Relaxed structures from a DFT study of these cases:
- interstitial B in RhSi (Pnma)
- a neutral Rh vacancy in RhSi (Pnma)
- B trapped at a vacancy of Rh in RhSi (Pnma)
- a neutral Si vacancy in RhSi (Pnma)
- B trapped at a vacancy of Si in RhSi (Pnma)
- B migration by the interstitial mechanism in RhSi (Pnma)

They can include metastable forms, forms that only their symmetry keeps from distorting, and reference structures, such as a clean host or a free molecule. Many lattices were held, and may come from another functional. Learned potentials proposed many of the starting structures, and made any amorphous part.

A perfect crystal (RhSi), loosely relaxed in r2SCAN+rVV10 with the lattice free:
{"group": "Pnma", "cell": {"a": 5.54, "b": 3.081, "c": 6.372}, "sites": [["Rh", "4c", 0.0025, 0.75, 0.2978], ["Si", "4c", 0.1835, 0.75, 0.9433]]}

A supercell (1 B, 48 Rh and 48 Si atoms), relaxed in r2SCAN:
97
Lattice="0 9.2835 6.3852 0 -9.2835 6.3852 11.102 0 -6.3852" pbc="T T T"
Si 10.106 -0.772 -3.574
Si 10.096 2.309 -3.561
Si 6.574 0.774 -2.844
Rh 8.321 -3.864 -1.915
Rh 8.331 -0.772 -1.94
Rh 8.321 2.32 -1.915
Rh 11.091 -6.958 -1.3
Rh 11.099 -3.873 -1.298
Rh 5.547 -0.772 -1.279
Rh 11.092 -0.772 -1.295
Rh 5.542 2.287 -1.271
Rh 11.099 2.327 -1.297
Rh 11.091 5.413 -1.3
Si 9.362 -5.41 -0.367
Si 9.37 -2.338 -0.396
Si 9.369 0.794 -0.396
Si 9.362 3.864 -0.366
Si 9.333 6.967 -0.404
Si 3.809 -2.306 -0.343
Si 3.809 0.761 -0.344
Si 7.393 -0.773 0.25
Si 7.314 -3.932 0.342
Si 7.313 2.387 0.342
Si 1.751 -0.772 0.358
Si 7.308 5.426 0.36
Rh 5.559 -5.419 1.31
Rh 11.099 -2.357 1.29
Rh 0.016 0.77 1.276
Rh 11.099 0.812 1.29
Rh 5.559 3.875 1.311
Rh 5.617 -2.282 1.37
Rh 5.616 0.735 1.37
Rh 8.34 -8.521 1.869
Rh 8.347 -5.451 1.888
Rh 8.328 -2.407 1.86
Rh 2.805 -2.311 1.907
Rh 2.805 0.766 1.906
Rh 8.328 0.861 1.859
Rh 2.787 3.862 1.904
Rh 8.345 3.907 1.89
Rh 8.34 6.976 1.868
B 7.026 -0.773 2.352
Si 4.521 -6.974 2.83
Si 4.525 -3.889 2.837
Si 10.102 -3.909 2.83
Si 10.133 -0.773 2.782
Si 4.525 2.344 2.836
Si 10.101 2.364 2.829
Si 4.521 5.429 2.831
Si 10.095 5.431 2.824
Si 4.494 -0.773 2.891
Si 6.571 -5.455 3.549
Si 6.574 6.965 3.541
Si 1.027 -5.414 3.556
Si 1.026 -2.323 3.555
Si 1.026 0.779 3.555
Si 1.027 3.868 3.556
Si 6.571 3.91 3.55
Si 6.532 -2.432 3.675
Si 6.531 0.887 3.675
Rh 8.25 -0.772 4.333
Rh 2.767 -6.986 4.493
Rh 2.768 -3.886 4.491
Rh 8.317 -3.904 4.47
Rh 2.754 -0.772 4.507
Rh 2.768 2.342 4.491
Rh 8.317 2.356 4.47
Rh 2.766 5.441 4.493
Rh 2.753 8.511 4.491
Rh 5.53 -3.956 5.125
Rh 5.517 -0.774 5.137
Rh 11.053 -0.772 5.077
Rh 5.53 2.411 5.126
Rh 5.541 5.453 5.115
Si 3.779 -5.443 6.036
Si 3.782 -2.334 6.027
Si 3.782 0.789 6.027
Si 9.334 0.772 5.982
Si 3.779 3.898 6.036
Si 7.298 -0.772 6.733
Si 7.308 2.313 6.745
Si 1.759 -6.973 6.75
Si 1.762 -3.88 6.75
Si 1.744 -0.772 6.762
Si 1.761 2.334 6.75
Si 1.759 5.428 6.751
Rh 0.019 -5.44 7.672
Rh 5.555 -2.317 7.683
Rh 5.555 0.772 7.683
Rh 0.019 3.895 7.673
Rh 0.016 6.969 7.661
Rh 2.773 -2.321 8.288
Rh 2.773 0.776 8.288
Rh 2.786 3.876 8.289
Si 4.517 -0.772 9.213
Si 1.01 -2.329 9.938
Si 1.01 0.784 9.938

A supercell (1 B, 48 Rh and 48 Si atoms), relaxed in r2SCAN:
97
Lattice="0 9.2835 6.3852 0 -9.2835 6.3852 11.102 0 -6.3852" pbc="T T T"
Si 10.087 -0.773 -3.538
Si 10.096 2.297 -3.545
Si 6.565 0.771 -2.828
Rh 8.312 -3.873 -1.908
Rh 8.326 -0.772 -1.853
Rh 8.312 2.328 -1.908
Rh 11.097 -6.943 -1.288
Rh 11.099 -3.863 -1.285
Rh 5.542 -0.773 -1.286
Rh 11.096 -0.773 -1.273
Rh 5.523 2.32 -1.307
Rh 11.099 2.317 -1.285
Rh 11.097 5.397 -1.288
Si 9.36 -5.418 -0.368
Si 9.359 -2.352 -0.383
Si 3.798 -2.316 -0.356
Si 3.798 0.771 -0.356
Si 9.359 0.806 -0.383
Si 9.36 3.873 -0.368
Si 9.354 6.947 -0.363
Si 7.261 -3.992 0.296
Si 7.261 2.447 0.295
Si 7.301 5.451 0.35
Si 1.762 -0.773 0.364
Si 7.312 -0.773 0.367
Rh 5.551 -5.449 1.287
Rh 5.577 -2.355 1.304
Rh 11.092 -2.387 1.308
Rh 0.015 0.759 1.295
Rh 5.577 0.811 1.303
Rh 11.092 0.842 1.308
Rh 5.551 3.904 1.287
Rh 8.335 -8.517 1.91
Rh 8.341 -5.478 1.886
Rh 8.337 -2.604 1.859
Rh 2.797 -2.313 1.903
Rh 2.796 0.769 1.902
Rh 8.338 1.06 1.858
Rh 2.786 3.867 1.902
Rh 8.34 3.933 1.886
Rh 8.335 6.973 1.911
B 8.034 -0.772 2.426
Si 4.518 -6.98 2.826
Si 4.524 -3.894 2.824
Si 4.549 -0.772 2.814
Si 10.204 -0.773 2.804
Si 4.524 2.349 2.824
Si 4.518 5.434 2.826
Si 10.095 5.441 2.841
Si 10.121 -3.959 2.854
Si 10.122 2.414 2.854
Si 6.565 -5.431 3.54
Si 6.564 3.886 3.54
Si 1.037 -5.394 3.564
Si 6.529 -2.382 3.589
Si 1.032 -2.311 3.565
Si 1.032 0.766 3.565
Si 6.53 0.837 3.588
Si 1.037 3.848 3.564
Si 6.565 6.967 3.558
Rh 2.762 -6.969 4.489
Rh 2.769 -3.865 4.487
Rh 8.316 -3.883 4.482
Rh 2.785 -0.772 4.487
Rh 8.335 -0.772 4.46
Rh 2.769 2.32 4.487
Rh 8.316 2.338 4.481
Rh 2.762 5.424 4.489
Rh 2.757 8.511 4.492
Rh 5.532 -3.907 5.096
Rh 5.568 -0.772 5.079
Rh 11.084 -0.772 5.085
Rh 5.533 2.361 5.096
Rh 5.523 5.417 5.078
Si 3.778 -5.419 6.023
Si 3.79 -2.318 6.02
Si 3.79 0.773 6.021
Si 9.353 0.792 6.022
Si 3.778 3.874 6.023
Si 7.301 2.287 6.735
Si 1.767 -6.974 6.752
Si 1.764 -3.876 6.751
Si 1.738 -0.773 6.767
Si 7.308 -0.772 6.763
Si 1.764 2.331 6.751
Si 1.767 5.429 6.752
Rh 0.021 -5.463 7.678
Rh 5.555 -2.307 7.67
Rh 5.555 0.761 7.67
Rh 0.021 3.919 7.678
Rh 0.015 6.979 7.68
Rh 2.773 -2.319 8.286
Rh 2.774 0.774 8.286
Rh 2.786 3.872 8.286
Si 4.521 -0.773 9.219
Si 1.02 -2.346 9.953
Si 1.021 0.801 9.952

A supercell (47 Rh and 48 Si atoms), relaxed in r2SCAN:
95
Lattice="0 9.2835 6.3852 0 -9.2835 6.3852 11.102 0 -6.3852" pbc="T T T"
Si 10.093 -0.725 -3.619
Si 10.094 2.273 -3.618
Si 6.575 0.774 -2.826
Rh 8.315 -3.882 -1.903
Rh 8.322 -0.782 -1.914
Rh 8.322 2.33 -1.913
Rh 11.081 -6.98 -1.251
Rh 11.091 -3.882 -1.299
Rh 5.533 -0.768 -1.29
Rh 11.096 -0.778 -1.328
Rh 5.533 2.317 -1.29
Rh 11.096 2.324 -1.328
Rh 11.09 5.428 -1.299
Si 9.348 -5.434 -0.361
Si 3.778 -2.301 -0.352
Si 9.349 -2.329 -0.372
Si 9.341 0.773 -0.382
Si 9.349 3.876 -0.371
Si 9.348 6.981 -0.36
Si 3.767 0.774 -0.347
Si 7.307 -3.87 0.36
Si 7.307 -0.775 0.351
Si 1.691 -0.749 0.413
Si 7.307 2.322 0.351
Si 7.307 5.418 0.361
Rh 5.564 -5.424 1.296
Rh 5.56 -2.323 1.293
Rh 5.548 0.773 1.294
Rh 5.56 3.87 1.293
Rh 8.411 -8.508 1.914
Rh 8.341 -5.415 1.889
Rh 2.783 -2.319 1.904
Rh 8.335 -2.315 1.891
Rh 2.731 0.775 1.904
Rh 8.334 0.772 1.888
Rh 2.783 3.867 1.904
Rh 8.335 3.862 1.891
Rh 8.341 6.963 1.89
Si 4.53 -6.967 2.836
Si 4.531 -3.873 2.828
Si 10.081 -3.851 2.831
Si 4.537 -0.78 2.829
Si 10.077 -0.76 2.83
Si 4.537 2.327 2.829
Si 10.076 2.307 2.828
Si 4.531 5.42 2.829
Si 10.081 5.398 2.83
Si 1.017 -2.33 3.544
Si 6.567 0.773 3.549
Si 1.017 3.877 3.544
Si 1.025 -5.43 3.553
Si 6.574 -5.418 3.555
Si 6.571 -2.321 3.556
Si 1.047 0.774 3.562
Si 6.57 3.867 3.556
Si 6.574 6.965 3.556
Rh 2.753 -6.971 4.486
Rh 2.763 -3.888 4.488
Rh 8.315 -3.855 4.482
Rh 2.771 -0.781 4.485
Rh 8.316 -0.756 4.485
Rh 2.772 2.327 4.485
Rh 8.315 2.303 4.483
Rh 2.763 5.435 4.488
Rh 2.753 8.518 4.488
Rh 5.537 -3.875 5.091
Rh 5.544 -0.773 5.094
Rh 11.081 -0.755 5.136
Rh 5.544 2.319 5.094
Rh 5.537 5.422 5.091
Si 3.778 -5.435 6.033
Si 3.798 -2.329 6.021
Si 3.801 0.773 6.02
Si 3.798 3.876 6.02
Si 9.397 0.774 6.068
Si 1.76 -3.864 6.749
Si 1.754 -0.771 6.736
Si 7.319 -0.767 6.748
Si 1.754 2.317 6.736
Si 7.318 2.315 6.747
Si 1.76 5.412 6.749
Si 1.691 -6.986 6.797
Rh 0.009 -5.387 7.683
Rh 0.011 -2.301 7.676
Rh 5.564 -2.312 7.681
Rh 0.01 0.773 7.664
Rh 5.584 0.774 7.678
Rh 0.011 3.848 7.676
Rh 0.009 6.934 7.684
Rh 2.787 -2.311 8.279
Rh 2.789 0.773 8.279
Rh 2.788 3.858 8.278
Si 4.53 -0.769 9.221
Si 1.024 -2.307 9.94
Si 1.012 0.773 9.943

A supercell (1 B, 47 Rh and 48 Si atoms), relaxed in r2SCAN:
96
Lattice="0 9.2835 6.3852 0 -9.2835 6.3852 11.102 0 -6.3852" pbc="T T T"
Si 10.044 2.309 -3.607
Si 10.08 -0.622 -3.546
Si 6.562 0.78 -2.823
Rh 8.322 -3.89 -1.905
Rh 8.304 -0.785 -1.896
Rh 8.31 2.337 -1.891
Rh 11.088 -6.968 -1.25
Rh 11.091 -3.915 -1.288
Rh 5.537 -0.776 -1.296
Rh 5.535 2.327 -1.287
Rh 11.085 2.339 -1.337
Rh 11.093 5.433 -1.281
Rh 11.085 -0.847 -1.229
Si 9.344 -5.443 -0.356
Si 3.835 -2.351 -0.392
Si 9.336 -2.342 -0.359
Si 3.792 0.783 -0.388
Si 9.335 0.761 -0.37
Si 9.334 3.879 -0.364
Si 9.35 6.996 -0.358
Si 1.845 -0.88 0.228
Si 7.31 -3.877 0.357
Si 7.304 -0.78 0.36
Si 7.308 2.321 0.366
Si 7.321 5.435 0.377
Rh 5.561 -5.423 1.293
Rh 5.567 -2.339 1.29
Rh 5.53 0.767 1.296
Rh 5.562 3.863 1.295
Rh 2.672 0.663 1.844
Rh 8.366 -8.472 1.923
Rh 8.331 -5.421 1.897
Rh 2.803 -2.356 1.901
Rh 8.332 -2.328 1.899
B 0.775 -0.249 1.906
Rh 8.325 0.765 1.893
Rh 2.782 3.863 1.904
Rh 8.34 3.872 1.892
Rh 8.37 7.004 1.901
Si 4.533 -6.963 2.832
Si 4.54 -3.88 2.834
Si 10.074 -3.862 2.839
Si 4.562 -0.796 2.83
Si 10.07 -0.765 2.823
Si 4.522 2.318 2.816
Si 10.074 2.318 2.818
Si 4.542 5.414 2.818
Si 10.084 5.435 2.817
Si 1.023 -5.426 3.54
Si 6.564 0.774 3.55
Si 1.015 3.874 3.543
Si 6.573 3.854 3.545
Si 6.572 -5.413 3.56
Si 1.035 -2.367 3.613
Si 6.581 -2.32 3.566
Si 6.583 6.956 3.554
Si 1.045 0.729 3.715
Rh 2.767 8.505 4.44
Rh 2.759 -6.95 4.479
Rh 2.773 -3.897 4.49
Rh 8.321 -3.849 4.492
Rh 2.784 -0.816 4.479
Rh 8.323 -0.742 4.487
Rh 2.763 2.334 4.465
Rh 8.314 2.31 4.474
Rh 2.77 5.407 4.474
Rh 5.547 -3.87 5.099
Rh 5.547 -0.774 5.094
Rh 11.087 -0.754 5.108
Rh 5.533 2.317 5.085
Rh 5.55 5.397 5.082
Si 3.792 -5.431 6.039
Si 3.809 -2.34 6.032
Si 3.791 0.769 6.008
Si 3.803 3.863 6.016
Si 9.394 0.799 6.069
Si 1.747 2.319 6.737
Si 7.302 2.317 6.737
Si 1.771 5.395 6.738
Si 1.727 -6.949 6.777
Si 1.762 -3.867 6.758
Si 1.76 -0.779 6.757
Si 7.325 -0.742 6.753
Rh 0.004 -5.407 7.692
Rh 0.011 -2.33 7.703
Rh 5.581 -2.311 7.68
Rh 0.002 0.777 7.675
Rh 5.559 0.782 7.672
Rh 0.008 3.883 7.672
Rh 0.07 7.072 7.698
Rh 2.797 -2.314 8.277
Rh 2.78 0.781 8.273
Rh 2.785 3.862 8.271
Si 4.551 -0.768 9.2
Si 1.027 -2.331 9.933
Si 1.012 0.793 9.938

A supercell (1 B, 47 Rh and 48 Si atoms), relaxed in r2SCAN:
96
Lattice="0 9.2835 6.3852 0 -9.2835 6.3852 11.102 0 -6.3852" pbc="T T T"
Si 10.135 2.221 -3.594
Si 10.193 -0.571 -3.453
Si 6.578 0.763 -2.85
Rh 8.318 -3.845 -1.923
Rh 8.318 -0.776 -1.935
Rh 8.322 2.286 -1.947
Rh 11.086 -6.934 -1.25
Rh 11.093 -3.869 -1.274
Rh 5.524 -0.774 -1.301
Rh 5.537 2.303 -1.302
Rh 11.089 5.394 -1.271
Si 9.305 6.868 -0.487
Si 9.351 -5.399 -0.351
Si 3.776 -2.309 -0.36
Si 9.353 -2.314 -0.356
Si 9.358 0.77 -0.364
Si 9.358 3.821 -0.374
Si 3.784 0.791 -0.35
Si 7.306 2.313 0.343
Si 7.297 5.395 0.347
Si 7.299 -3.87 0.364
Si 7.301 -0.773 0.351
Si 1.768 -0.724 0.412
B 9.761 8.556 0.837
Rh 5.559 -5.428 1.286
Rh 5.548 -2.322 1.287
Rh 5.575 0.776 1.277
Rh 5.559 3.87 1.286
Rh 11.096 7.019 1.354
Rh 8.43 -8.57 1.837
Rh 8.374 6.992 1.807
Rh 8.341 -5.44 1.869
Rh 2.768 -2.311 1.906
Rh 8.328 -2.322 1.884
Rh 2.781 0.792 1.907
Rh 8.345 0.777 1.881
Rh 2.786 3.852 1.91
Rh 8.336 3.87 1.868
Si 4.524 -6.974 2.829
Si 4.53 -3.876 2.823
Si 10.084 -3.881 2.828
Si 4.539 -0.769 2.82
Si 10.069 -0.767 2.837
Si 4.545 2.324 2.829
Si 10.083 2.326 2.817
Si 4.524 5.418 2.823
Si 10.09 5.403 2.845
Si 6.561 -5.449 3.532
Si 6.56 -2.339 3.55
Si 1.033 0.788 3.532
Si 6.562 0.788 3.537
Si 6.559 3.895 3.537
Si 6.582 6.973 3.532
Si 1.034 -5.404 3.556
Si 1.04 -2.312 3.601
Si 1.025 3.842 3.565
Rh 8.308 -3.954 4.442
Rh 8.293 -0.756 4.433
Rh 8.309 2.395 4.446
Rh 2.752 -6.961 4.488
Rh 2.765 -3.888 4.492
Rh 2.774 -0.777 4.486
Rh 2.78 2.325 4.489
Rh 2.756 5.424 4.494
Rh 2.718 8.525 4.497
Rh 5.537 -3.899 5.081
Rh 5.531 -0.775 5.067
Rh 0.009 2.316 5.13
Rh 5.546 2.339 5.082
Rh 5.538 5.439 5.082
Rh 0.004 -0.788 5.165
Rh 11.016 -0.729 5.264
Si 9.336 0.887 5.927
Si 3.778 -5.439 6.035
Si 3.793 -2.332 6.021
Si 3.795 0.777 6.022
Si 3.795 3.872 6.017
Si 7.262 -0.774 6.683
Si 7.297 2.325 6.738
Si 1.701 -6.995 6.797
Si 1.764 -3.875 6.769
Si 1.78 -0.773 6.765
Si 1.769 2.315 6.755
Si 1.775 5.409 6.759
Rh 0.011 -5.429 7.706
Rh 0.011 -2.321 7.725
Rh 5.569 -2.311 7.669
Rh 0.016 0.766 7.714
Rh 5.573 0.769 7.661
Rh 0.017 3.892 7.696
Rh 2.785 -2.323 8.3
Rh 2.785 0.771 8.3
Rh 2.79 3.863 8.285
Si 4.52 -0.771 9.218
Si 1.004 -2.31 9.982
Si 0.999 0.783 9.972

A supercell (48 Rh and 47 Si atoms), relaxed in r2SCAN:
95
Lattice="0 9.2835 6.3852 0 -9.2835 6.3852 11.102 0 -6.3852" pbc="T T T"
Si 10.086 -0.725 -3.556
Si 10.118 2.424 -3.506
Si 6.57 0.779 -2.835
Rh 8.323 -3.852 -1.907
Rh 8.312 -0.754 -1.899
Rh 8.288 2.331 -1.902
Rh 11.086 -7.024 -1.322
Rh 11.086 -3.805 -1.322
Rh 5.537 -0.774 -1.293
Rh 11.086 -0.747 -1.302
Rh 5.527 2.321 -1.295
Rh 11.04 2.344 -1.26
Rh 11.041 5.391 -1.26
Si 9.353 -5.415 -0.399
Si 3.81 -2.315 -0.354
Si 9.349 -2.311 -0.359
Si 3.793 0.776 -0.362
Si 9.366 0.8 -0.37
Si 9.35 3.868 -0.356
Si 9.365 6.936 -0.37
Si 7.308 -3.873 0.35
Si 7.312 -0.78 0.366
Si 1.754 -0.746 0.366
Si 7.307 2.322 0.363
Si 7.307 5.414 0.365
Rh 11.077 -5.416 1.213
Rh 5.547 -5.416 1.283
Rh 5.572 -2.32 1.295
Rh 5.567 0.79 1.298
Rh 0.02 0.858 1.303
Rh 5.589 3.868 1.3
Rh 8.352 -8.481 1.898
Rh 8.322 -5.416 1.884
Rh 8.351 -2.35 1.899
Rh 2.79 -2.308 1.893
Rh 2.791 0.815 1.907
Rh 8.346 0.763 1.89
Rh 2.81 3.867 1.853
Rh 8.356 3.867 1.903
Rh 8.346 6.974 1.891
Si 4.518 -6.96 2.825
Si 4.518 -3.872 2.825
Si 4.527 -0.764 2.827
Si 10.086 -0.823 2.829
Si 10.095 2.303 2.813
Si 10.094 5.433 2.813
Si 10.117 -3.972 2.88
Si 4.509 2.334 2.851
Si 4.51 5.402 2.85
Si 6.551 -5.416 3.541
Si 1.028 -2.288 3.54
Si 1 -5.415 3.564
Si 6.57 -2.327 3.551
Si 6.575 0.776 3.553
Si 1.015 0.876 3.559
Si 6.587 3.868 3.554
Si 6.575 6.96 3.553
Rh 2.755 -6.966 4.492
Rh 2.755 -3.865 4.493
Rh 8.289 -3.88 4.484
Rh 2.756 -0.771 4.489
Rh 8.312 -0.793 4.486
Rh 2.761 2.23 4.535
Rh 8.322 2.304 4.477
Rh 2.763 5.507 4.535
Rh 2.755 8.505 4.489
Rh 5.528 -3.869 5.091
Rh 5.537 -0.772 5.092
Rh 11.086 -0.801 5.084
Rh 5.549 2.327 5.086
Rh 5.551 5.408 5.086
Si 3.802 -5.416 6.038
Si 3.793 -2.323 6.024
Si 3.809 0.768 6.031
Si 9.35 0.764 6.025
Si 3.76 3.868 5.984
Si 1.741 -6.937 6.736
Si 1.742 -3.895 6.737
Si 1.742 2.34 6.743
Si 7.308 2.326 6.735
Si 1.742 5.396 6.743
Si 1.754 -0.802 6.751
Si 7.312 -0.767 6.751
Rh 0.019 -2.405 7.689
Rh 5.567 -2.336 7.683
Rh 0.018 0.712 7.688
Rh 5.571 0.772 7.68
Rh 0.014 3.868 7.679
Rh 0.018 7.022 7.688
Rh 2.791 -2.362 8.293
Rh 2.791 0.761 8.277
Rh 2.778 3.868 8.292
Si 4.527 -0.783 9.212
Si 1.016 -2.425 9.945
Si 1.029 0.74 9.926

A supercell (1 B, 48 Rh and 47 Si atoms), relaxed in r2SCAN:
96
Lattice="0 9.2835 6.3852 0 -9.2835 6.3852 11.102 0 -6.3852" pbc="T T T"
Si 10.087 -0.763 -3.56
Si 10.125 2.367 -3.543
Si 6.573 0.775 -2.829
Rh 8.314 -3.871 -1.899
Rh 8.317 -0.769 -1.9
Rh 8.318 2.331 -1.903
Rh 11.091 -6.971 -1.298
Rh 11.091 -3.862 -1.297
Rh 5.538 -0.779 -1.296
Rh 11.091 -0.75 -1.301
Rh 5.536 2.322 -1.292
Si 9.358 -5.416 -0.357
Si 3.785 -2.348 -0.377
Si 9.349 -2.318 -0.364
Si 3.791 0.766 -0.361
Si 9.361 0.796 -0.38
Si 9.347 3.868 -0.357
Si 9.361 6.94 -0.379
Si 7.309 -3.871 0.36
Si 1.754 -0.777 0.361
Si 7.311 -0.777 0.362
Si 7.305 2.319 0.361
Si 7.305 5.417 0.36
Rh 5.564 -5.416 1.299
Rh 5.561 -2.326 1.293
Rh 0.015 0.788 1.292
Rh 5.561 0.776 1.296
Rh 5.545 3.868 1.301
Rh 8.344 -8.502 1.897
Rh 8.339 -5.416 1.898
Rh 2.785 -2.33 1.898
Rh 8.344 -2.33 1.898
Rh 2.785 0.766 1.905
Rh 8.342 0.771 1.894
Rh 8.334 3.868 1.896
Rh 8.342 6.964 1.895
Rh 2.726 3.866 1.966
Si 4.528 -6.964 2.837
Si 4.527 -3.868 2.837
Si 10.125 -3.915 2.842
Si 4.53 -0.777 2.83
Si 10.087 -0.785 2.825
Si 4.507 2.328 2.833
Si 10.086 2.318 2.83
Si 4.506 5.407 2.833
Si 10.086 5.417 2.831
B 1.038 3.868 3.54
Si 1.016 -5.416 3.56
Si 6.567 -5.416 3.555
Si 1.02 -2.314 3.557
Si 6.573 -2.323 3.556
Si 1.016 0.813 3.557
Si 6.57 0.776 3.552
Si 6.568 3.868 3.551
Si 6.57 6.958 3.552
Rh 2.763 -6.962 4.501
Rh 2.762 -3.87 4.502
Rh 8.317 -3.879 4.482
Rh 2.761 -0.759 4.49
Rh 8.317 -0.78 4.486
Rh 8.314 2.322 4.485
Rh 2.737 2.373 4.485
Rh 2.737 5.362 4.484
Rh 2.761 8.495 4.49
Rh 0.006 2.416 5.04
Rh 0.006 5.321 5.041
Rh 5.536 -3.871 5.093
Rh 5.538 -0.769 5.089
Rh 11.091 -0.798 5.085
Rh 5.534 2.328 5.089
Rh 5.534 5.407 5.09
Si 3.791 -2.315 6.024
Si 3.785 0.8 6.008
Si 9.349 0.77 6.021
Si 3.797 3.868 6.037
Si 3.775 -5.416 6.054
Si 1.755 -0.771 6.746
Si 7.311 -0.772 6.747
Si 1.749 2.333 6.737
Si 7.309 2.322 6.745
Si 1.749 5.402 6.737
Si 1.753 -6.953 6.763
Si 1.753 -3.88 6.765
Rh 0.012 -5.416 7.687
Rh 0.015 -2.335 7.678
Rh 5.561 -2.324 7.682
Rh 0.014 0.775 7.667
Rh 5.561 0.777 7.678
Rh 0.012 3.868 7.677
Rh 0.014 6.96 7.668
Rh 2.785 -2.313 8.291
Rh 2.785 0.781 8.283
Rh 2.788 3.867 8.293
Si 4.53 -0.771 9.216
Si 1.016 -2.361 9.942
Si 1.021 0.766 9.942
